Relaxed surfaces of Pt2LaSr7 (C2/m)

Miller indices refer to the conventional cell with roughly a = 14.7 Å, b = 17.0 Å, c = 7.0 Å, beta = 90.5°. A slab's termination, or an adsorbate's site, needn't be the most stable one. Unless it was free, the lattice is the bulk crystal's, which may come from another functional.

A (001) slab (4 La, 8 Pt and 28 Sr atoms), relaxed in r2SCAN:
40
Lattice="11.4206 0 0 -1.6134 11.3061 0 0 0 26.2982" pbc="T T F"
Sr 3.214 0.481 7.882
Sr 7.409 1.848 7.894
Sr 0.022 3.249 7.882
Sr 4.056 4.676 7.899
Sr 8.134 6.16 7.909
Sr 0.783 7.596 7.894
Sr 4.949 8.922 7.909
La 8.924 10.288 8.216
Pt 9.808 1.384 9.576
Pt 2.471 2.849 9.563
Pt 7.309 8.426 9.602
Pt -0.016 9.905 9.576
La 0.851 0.981 10.995
Sr 4.841 2.355 11.32
Sr 8.985 3.697 11.325
Sr 1.648 5.125 11.32
Sr 5.723 6.597 11.34
Sr 2.39 9.418 11.325
Sr 9.764 8.058 11.354
Sr 6.598 10.804 11.354
Sr 3.154 0.438 14.944
Sr -0.012 3.184 14.944
Sr 7.362 1.824 14.973
Sr 4.029 4.645 14.958
Sr 8.104 6.117 14.978
Sr 0.766 7.545 14.973
Sr 4.911 8.887 14.978
La 8.9 10.261 15.304
Pt 9.767 1.337 16.722
Pt 2.442 2.816 16.697
Pt 7.28 8.393 16.736
Pt -0.056 9.858 16.722
La 0.828 0.954 18.082
Sr 4.803 2.32 18.389
Sr 8.969 3.646 18.405
Sr 1.618 5.082 18.389
Sr 5.696 6.566 18.399
Sr 9.73 7.992 18.416
Sr 2.343 9.394 18.405
Sr 6.538 10.761 18.416

A (010) slab (4 La, 8 Pt and 28 Sr atoms), relaxed in r2SCAN:
40
Lattice="7.132 0 0 0.1782 14.9659 0 0 0 32.7722" pbc="T T F"
Sr 5.411 1.224 7.861
Sr 1.899 13.742 7.861
Pt 0 0 9.88
Sr 1.804 2.458 9.969
Sr 5.518 5.106 9.992
Sr 1.792 9.86 9.992
Sr 5.506 12.508 9.969
La 5.747 1.365 12.008
Pt 0.073 3.812 12.041
Pt 7.237 11.154 12.041
La 1.563 13.601 12.008
Sr 1.854 6.17 12.176
Sr 5.457 8.796 12.176
Pt 0 0 14.132
Sr 1.802 2.447 14.145
Sr 5.508 12.519 14.145
Sr 5.472 4.989 14.191
Sr 1.838 9.977 14.191
Sr 5.406 1.225 16.277
Sr 1.904 13.741 16.277
Sr 1.815 6.258 16.495
Sr 5.495 8.708 16.495
Sr 1.749 2.494 18.581
Sr 5.419 5.036 18.627
Pt 0.089 7.483 18.64
Sr 1.891 9.93 18.627
Sr 5.561 12.472 18.581
Sr 5.367 1.313 20.596
Sr 1.943 13.653 20.596
Pt 7.148 3.671 20.732
Pt 0.162 11.295 20.732
La 1.474 6.118 20.764
La 5.836 8.848 20.764
Sr 1.703 2.377 22.78
Sr 5.417 5.025 22.803
Sr 1.893 9.941 22.803
Sr 5.608 12.589 22.78
Pt 0.089 7.483 22.892
Sr 1.81 6.259 24.911
Sr 5.5 8.707 24.911

A (110) slab (2 La, 4 Pt and 14 Sr atoms), relaxed in r2SCAN:
20
Lattice="7.132 0 0 0.0891 11.4203 0 0 0 25.9423" pbc="T T F"
Sr 5.406 1.692 7.893
Sr 1.69 4.21 8.345
Sr 5.578 8.919 9.281
Sr 1.807 0.084 9.751
Pt 0.025 2.506 10.068
Sr 5.374 4.826 10.629
Sr 1.883 7.437 11.167
Pt 0.138 9.822 11.563
La 5.728 0.83 11.93
Sr 1.732 3.23 12.491
Sr 5.489 8.19 13.451
La 1.493 10.59 14.013
Pt 7.083 1.598 14.379
Sr 5.338 3.983 14.775
Sr 1.847 6.594 15.314
Pt 7.196 8.915 15.874
Sr 5.414 11.336 16.191
Sr 1.643 2.501 16.661
Sr 5.531 7.211 17.597
Sr 1.815 9.728 18.05

A (11-1) slab (4 La, 8 Pt and 28 Sr atoms), relaxed in r2SCAN:
40
Lattice="11.4206 0 0 -1.669 13.3131 0 0 0 29.6635" pbc="T T F"
Sr 4.234 7.086 8.073
Sr 0.089 5.732 8.6
Sr 7.417 4.408 9.328
Sr 3.223 3.409 10.085
Pt 2.489 6.341 10.26
Sr 1.645 9.158 10.627
Pt 9.806 5.013 10.951
La 10.547 2.244 11.083
Sr 8.901 7.851 11.226
Sr 6.509 0.747 11.526
Sr 4.78 6.782 12.119
La 0.81 5.434 12.442
Sr 0.68 13.078 12.383
Pt 1.568 2.657 12.492
Sr 8.049 11.768 13.027
Pt 8.902 1.318 13.177
Sr 8.162 4.274 13.431
Sr 3.932 10.581 14.035
Sr 3.942 3.13 14.271
Sr -0.051 9.322 14.702
Sr -0.116 1.975 14.962
Sr 7.311 8.168 15.392
Sr 7.321 0.717 15.629
Sr 3.091 7.024 16.233
Pt 2.352 9.98 16.486
Sr 1.536 12.843 16.636
La 10.443 5.863 17.221
Pt 9.686 8.641 17.171
Sr 8.905 11.534 17.28
Sr 6.473 4.516 17.544
Sr 4.745 10.55 18.137
Sr 2.353 3.447 18.438
La 0.706 9.054 18.581
Pt 1.448 6.285 18.713
Sr 9.608 2.14 19.037
Pt 8.765 4.957 19.404
Sr 8.031 7.889 19.579
Sr 3.836 6.89 20.335
Sr -0.256 5.566 21.063
Sr 7.019 4.211 21.591
